Relaxed surfaces of ZnMg2O3 (Cmc21)

Miller indices refer to the conventional cell with roughly a = 9.9 Å, b = 5.7 Å, c = 5.1 Å. A slab's termination, or an adsorbate's site, needn't be the most stable one. Unless it was free, the lattice is the bulk crystal's, which may come from another functional.

A (110) slab with H added as an adsorbate (1 H, 16 Mg, 24 O and 8 Zn atoms, net moment 0.1 μB), relaxed in r2SCAN with the first 24 atoms held:
49
Lattice="5.1317 5.6467 0 -5.1317 5.6467 0 0 0 22.4774" pbc="T T F"
O -0.608 0.95 5.935
O -0.608 6.597 5.935
O -3.183 4.696 5.953
O 1.948 4.696 5.953
Mg 0.065 4.828 6.013
Mg 0.065 10.475 6.013
Zn -2.448 6.4 6.173
Zn 2.684 6.4 6.173
Mg 0.002 1.899 7.5
Mg -2.564 3.739 7.522
Mg 2.567 3.739 7.522
O -0.588 3.771 7.511
Mg 0.002 7.546 7.5
O -0.588 9.418 7.511
O -3.161 7.526 7.583
O 1.971 7.526 7.583
O -0.586 0.966 9.154
O -3.14 4.692 9.168
Zn -0.006 4.718 9.167
O 1.991 4.692 9.168
Mg -2.564 6.571 9.208
O -0.586 6.613 9.154
Mg 2.568 6.571 9.208
Zn -0.006 10.364 9.167
Mg 0.008 1.898 10.771
Zn -2.555 3.764 10.799
O -0.564 3.776 10.815
Zn 2.556 3.759 10.813
O -3.15 7.51 10.821
Mg -0.002 7.549 10.771
O 1.979 7.514 10.841
O -0.58 9.425 10.816
O -0.587 0.942 12.407
O -0.583 6.565 12.392
Mg 2.593 6.554 12.424
O -3.162 4.691 12.464
Mg 0.006 4.698 12.477
O 1.989 4.706 12.504
Mg -2.569 6.568 12.452
Mg -0.003 10.362 12.462
Zn 0.149 2.042 13.857
Zn -0.139 7.598 13.945
O -0.648 3.735 14.041
Mg 2.655 3.662 14.016
Mg -2.531 3.768 14.023
O -3.123 7.52 14.04
O 1.945 7.528 14.103
O -0.565 9.415 14.07
H 2.168 7.038 14.908

A (110) slab (16 Mg, 24 O and 8 Zn atoms), relaxed in HSE06+D4 with the first 24 atoms held:
48
Lattice="5.1317 5.6467 0 -5.1317 5.6467 0 0 0 22.4774" pbc="T T F"
O -0.608 0.95 5.935
O -0.608 6.597 5.935
O -3.183 4.696 5.953
O 1.948 4.696 5.953
Mg 0.065 4.828 6.013
Mg 0.065 10.475 6.013
Zn -2.448 6.4 6.173
Zn 2.684 6.4 6.173
Mg 0.002 1.899 7.5
Mg -2.564 3.739 7.522
Mg 2.567 3.739 7.522
O -0.588 3.771 7.511
Mg 0.002 7.546 7.5
O -0.588 9.418 7.511
O -3.161 7.526 7.583
O 1.971 7.526 7.583
O -0.586 0.966 9.154
O -3.14 4.692 9.168
Zn -0.006 4.718 9.167
O 1.991 4.692 9.168
Mg -2.564 6.571 9.208
O -0.586 6.613 9.154
Mg 2.568 6.571 9.208
Zn -0.006 10.364 9.167
Mg 0.003 1.904 10.762
Zn -2.569 3.755 10.801
O -0.573 3.778 10.803
Zn 2.563 3.755 10.801
O -3.154 7.51 10.816
O 1.978 7.51 10.816
Mg 0.003 7.551 10.762
O -0.573 9.425 10.803
O -0.596 0.948 12.38
Mg 0.002 4.739 12.44
O -0.596 6.595 12.38
Mg 0.002 10.385 12.44
O -3.156 4.708 12.45
O 1.975 4.708 12.45
Mg -2.561 6.575 12.46
Mg 2.57 6.575 12.46
Zn 0.117 2.071 13.791
Zn 0.117 7.718 13.791
Mg -2.495 3.646 13.933
Mg 2.637 3.646 13.933
O -0.617 3.779 14.002
O -3.171 7.531 14.017
O 1.961 7.531 14.017
O -0.617 9.426 14.002

A (110) slab with H added as an adsorbate (1 H, 16 Mg, 24 O and 8 Zn atoms), relaxed in HSE06+D4 with the first 24 atoms held:
49
Lattice="5.1317 5.6467 0 -5.1317 5.6467 0 0 0 22.4774" pbc="T T F"
O -0.608 0.95 5.935
O -0.608 6.597 5.935
O -3.183 4.696 5.953
O 1.948 4.696 5.953
Mg 0.065 4.828 6.013
Mg 0.065 10.475 6.013
Zn -2.448 6.4 6.173
Zn 2.684 6.4 6.173
Mg 0.002 1.899 7.5
Mg -2.564 3.739 7.522
Mg 2.567 3.739 7.522
O -0.588 3.771 7.511
Mg 0.002 7.546 7.5
O -0.588 9.418 7.511
O -3.161 7.526 7.583
O 1.971 7.526 7.583
O -0.586 0.966 9.154
O -3.14 4.692 9.168
Zn -0.006 4.718 9.167
O 1.991 4.692 9.168
Mg -2.564 6.571 9.208
O -0.586 6.613 9.154
Mg 2.568 6.571 9.208
Zn -0.006 10.364 9.167
Mg 0.009 1.898 10.757
Zn 2.56 3.747 10.801
Zn -2.555 3.758 10.787
O -0.567 3.767 10.802
O -3.156 7.505 10.806
Mg 0.001 7.545 10.765
O 1.977 7.51 10.832
O -0.578 9.414 10.801
O -0.59 0.936 12.378
O -3.168 4.702 12.437
Mg 2.595 6.534 12.398
Mg -2.565 6.571 12.431
O -0.587 6.56 12.371
Mg -0.003 10.363 12.432
Mg 0.005 4.701 12.452
O 1.983 4.699 12.475
Zn 0.157 2.052 13.804
Zn -0.13 7.588 13.935
Mg -2.546 3.739 13.964
O -0.675 3.723 13.984
Mg 2.667 3.679 13.996
O -3.122 7.542 13.998
O -0.556 9.412 14.027
O 1.956 7.51 14.069
H 2.162 6.999 14.864

A (110) slab with H added as an adsorbate (1 H, 16 Mg, 24 O and 8 Zn atoms, net moment 1 μB), relaxed in HSE06+D4 with the first 24 atoms held:
49
Lattice="5.1317 5.6467 0 -5.1317 5.6467 0 0 0 22.4774" pbc="T T F"
O -0.608 0.95 5.935
O -0.608 6.597 5.935
O -3.183 4.696 5.953
O 1.948 4.696 5.953
Mg 0.065 4.828 6.013
Mg 0.065 10.475 6.013
Zn -2.448 6.4 6.173
Zn 2.684 6.4 6.173
Mg 0.002 1.899 7.5
Mg -2.564 3.739 7.522
Mg 2.567 3.739 7.522
O -0.588 3.771 7.511
Mg 0.002 7.546 7.5
O -0.588 9.418 7.511
O -3.161 7.526 7.583
O 1.971 7.526 7.583
O -0.586 0.966 9.154
O -3.14 4.692 9.168
Zn -0.006 4.718 9.167
O 1.991 4.692 9.168
Mg -2.564 6.571 9.208
O -0.586 6.613 9.154
Mg 2.568 6.571 9.208
Zn -0.006 10.364 9.167
Mg 0.005 1.885 10.765
Zn -2.544 3.748 10.78
Zn 2.551 3.737 10.791
O -0.557 3.761 10.804
O -3.161 7.498 10.808
Mg -0.002 7.541 10.787
O 1.979 7.506 10.827
O -0.591 9.408 10.78
O -0.61 0.897 12.364
O -3.171 4.692 12.414
Mg -2.547 6.548 12.423
Mg 2.572 6.522 12.397
O -0.582 6.566 12.374
Mg -0.001 10.324 12.42
Mg -0.004 4.713 12.467
O 1.98 4.678 12.479
Zn 0.12 2.042 13.763
Mg 2.702 3.586 13.915
Mg -2.571 3.728 13.945
O -0.7 3.702 13.966
O -3.173 7.5 13.974
O -0.54 9.337 13.978
Zn -0.179 7.444 14.15
O 2.02 7.498 14.054
H 2.139 7.035 14.888
